Relaxed structures: LaMn6Sn4Ge2

Films of LaMn6Sn4Ge2 with (10-11) faces were cut to different thicknesses. Each has the bulk's composition, and bare surfaces. Indices refer to the conventional cell of the ordered crystal (P6/mmm). The in-plane lattice was held at the bulk's, and all atoms relaxed.

LaMn6Sn4Ge2 (P6/mmm), spin-polarized, relaxed in r2SCAN (doubtful):
{"group": "P6/mmm", "cell": {"a": 5.723, "c": 8.883}, "sites": [["Ge", "2c", "1/3", "2/3", 0], ["La", "1a", 0, 0, 0], ["Mn", "6i", 0, 0.5, 0.2307], ["Sn", "2d", "1/3", "2/3", 0.5], ["Sn", "2e", 0, 0, 0.3419]]}

The (10-11) surface of LaMn6Sn4Ge2 (P6/mmm), 4.1 Å film, spin-polarized, relaxed in PBEsol:
13
Lattice="5.3197 0 0 -2.6599 9.8117 0 0 0 15.755" pbc="T T F"
Sn 2.66 4.897 6.202
Ge 0 1.35 6.591
Mn 0 3.886 6.635
Sn 0 6.781 7.007
Mn -1.331 9.168 7.153
Mn 1.331 9.168 7.153
La 2.66 2.163 7.878
Mn -1.328 4.97 8.602
Mn 1.328 4.97 8.602
Sn 2.66 7.357 8.748
Mn 0 0.441 9.12
Ge 0 2.976 9.164
Sn 0 9.241 9.553

The (10-11) surface of LaMn6Sn4Ge2 (P6/mmm), 4.1 Å film, spin-polarized, relaxed in r2SCAN (doubtful):
13
Lattice="5.7234 0 0 -2.8617 10.1707 0 0 0 15.755" pbc="T T F"
Sn 2.862 4.913 6.211
Mn 0 3.926 6.464
Ge 0 1.298 6.647
Sn 0 7.03 7.078
Mn -1.446 9.425 7.096
Mn 1.446 9.425 7.096
La 2.862 2.242 7.878
Mn -1.415 5.23 8.659
Mn 1.415 5.23 8.659
Sn 2.862 7.625 8.677
Ge 0 3.187 9.108
Mn 0 0.559 9.291
Sn 0 9.742 9.544

The (10-11) surface of LaMn6Sn4Ge2 (P6/mmm), 8.1 Å film, spin-polarized, relaxed in PBEsol:
26
Lattice="5.3197 0 0 -2.6599 9.8117 0 0 0 19.8226" pbc="T T F"
Ge 0 1.359 6.543
Sn 2.66 5.023 6.452
Mn 0 3.943 6.94
Sn 0 6.709 6.96
Mn -1.328 9.178 7.032
Mn 1.328 9.178 7.032
La 2.66 2.199 7.685
Sn 2.66 7.369 8.502
Mn -1.312 5.001 8.919
Mn 1.312 5.001 8.919
Mn 0 0.387 8.952
Ge 0 2.878 9.29
Sn 0 9.482 9.398
Sn 0 6.819 10.425
Ge 2.66 3.611 10.533
Mn 1.348 1.489 10.904
Mn 3.972 1.489 10.904
Mn 2.66 6.103 10.87
Sn 2.66 8.932 11.321
La 0 4.29 12.138
Mn -1.328 7.123 12.79
Mn 1.328 7.123 12.79
Mn 2.66 2.546 12.883
Sn 0 9.592 12.863
Ge 2.66 5.131 13.279
Sn 0 1.466 13.371

The (10-11) surface of LaMn6Sn4Ge2 (P6/mmm), 8.1 Å film, spin-polarized, relaxed in r2SCAN (doubtful):
26
Lattice="5.7234 0 0 -2.8617 10.1707 0 0 0 19.8226" pbc="T T F"
Ge 0 1.216 6.343
Sn 2.862 5.082 6.301
Mn 0 3.877 6.663
Mn -1.411 9.314 6.7
Mn 1.411 9.314 6.7
Sn 0 6.743 6.796
La 2.862 2.147 7.587
Sn 2.862 7.466 8.272
Mn 0 0.299 8.877
Mn -1.415 5.069 8.892
Mn 1.415 5.069 8.892
Ge 0 2.904 9.148
Sn 0 9.76 9.366
Sn 0 7.137 10.457
Ge 2.862 3.823 10.675
Mn 1.447 1.658 10.931
Mn 4.276 1.658 10.931
Mn 2.862 6.427 10.945
Sn 2.862 9.432 11.55
La 0 4.58 12.235
Sn 0 10.154 13.026
Mn -1.411 7.583 13.122
Mn 1.411 7.583 13.122
Mn 2.862 2.85 13.16
Sn 0 1.645 13.522
Ge 2.862 5.511 13.479

The (10-11) surface of LaMn6Sn4Ge2 (P6/mmm), 12.2 Å film, spin-polarized, relaxed in PBEsol:
39
Lattice="5.3197 0 0 -2.6599 9.8117 0 0 0 23.8901" pbc="T T F"
Ge 0 1.349 6.505
Sn 2.66 5.045 6.471
Mn 0 3.947 6.953
Sn 0 6.709 6.993
Mn -1.332 9.16 6.983
Mn 1.332 9.16 6.983
La 2.66 2.202 7.647
Sn 2.66 7.364 8.52
Mn 0 0.354 8.905
Mn -1.297 5.019 8.952
Mn 1.297 5.019 8.952
Ge 0 2.834 9.237
Sn 0 9.499 9.337
Ge 2.66 3.567 10.524
Sn 0 6.927 10.523
Mn 1.32 1.465 10.91
Mn 4 1.465 10.91
Mn 2.66 6.082 10.964
Sn 2.66 8.858 11.259
La 0 4.326 11.945
Sn 0 9.606 12.632
Mn 2.66 2.571 12.926
Mn -1.32 7.187 12.98
Mn 1.32 7.187 12.98
Sn 0 1.725 13.368
Ge 2.66 5.085 13.366
Sn 2.66 8.965 14.553
Ge 0 5.819 14.654
Mn 1.297 3.633 14.938
Mn 4.023 3.633 14.938
Mn 0 8.298 14.985
Sn 2.66 1.288 15.37
La 2.66 6.451 16.243
Sn 0 1.943 16.897
Mn 0 4.706 16.937
Mn -1.328 9.304 16.907
Mn 1.328 9.304 16.907
Sn 2.66 3.608 17.42
Ge 0 7.303 17.385

The (10-11) surface of LaMn6Sn4Ge2 (P6/mmm), 12.2 Å film, spin-polarized, relaxed in r2SCAN (doubtful):
39
Lattice="5.7234 0 0 -2.8617 10.1707 0 0 0 23.8901" pbc="T T F"
Ge 0 1.132 6.19
Sn 2.862 5.037 6.198
Mn 0 3.789 6.54
Mn -1.402 9.226 6.551
Mn 1.402 9.226 6.551
Sn 0 6.669 6.713
La 2.862 2.061 7.405
Sn 2.862 7.426 8.238
Mn 0 0.236 8.709
Mn 1.42 5.003 8.778
Mn 4.304 5.003 8.778
Ge 0 2.823 9.041
Sn 0 9.672 9.154
Sn 0 7.125 10.392
Ge 2.862 3.672 10.513
Mn 1.428 1.508 10.798
Mn 4.295 1.508 10.798
Mn 2.862 6.295 10.918
Sn 2.862 9.163 11.254
La 0 4.484 11.945
Sn 0 9.976 12.636
Mn 2.862 2.674 12.972
Mn -1.428 7.461 13.092
Mn 1.428 7.461 13.092
Ge 2.862 5.297 13.377
Sn 0 1.844 13.498
Sn 2.862 9.468 14.736
Ge 0 6.146 14.849
Mn 1.42 3.966 15.112
Mn 4.304 3.966 15.112
Mn 0 8.733 15.182
Sn 2.862 1.543 15.652
La 2.862 6.908 16.485
Sn 0 2.3 17.177
Mn -1.459 9.913 17.339
Mn 1.459 9.913 17.339
Mn 0 5.18 17.35
Sn 2.862 3.932 17.692
Ge 0 7.837 17.701
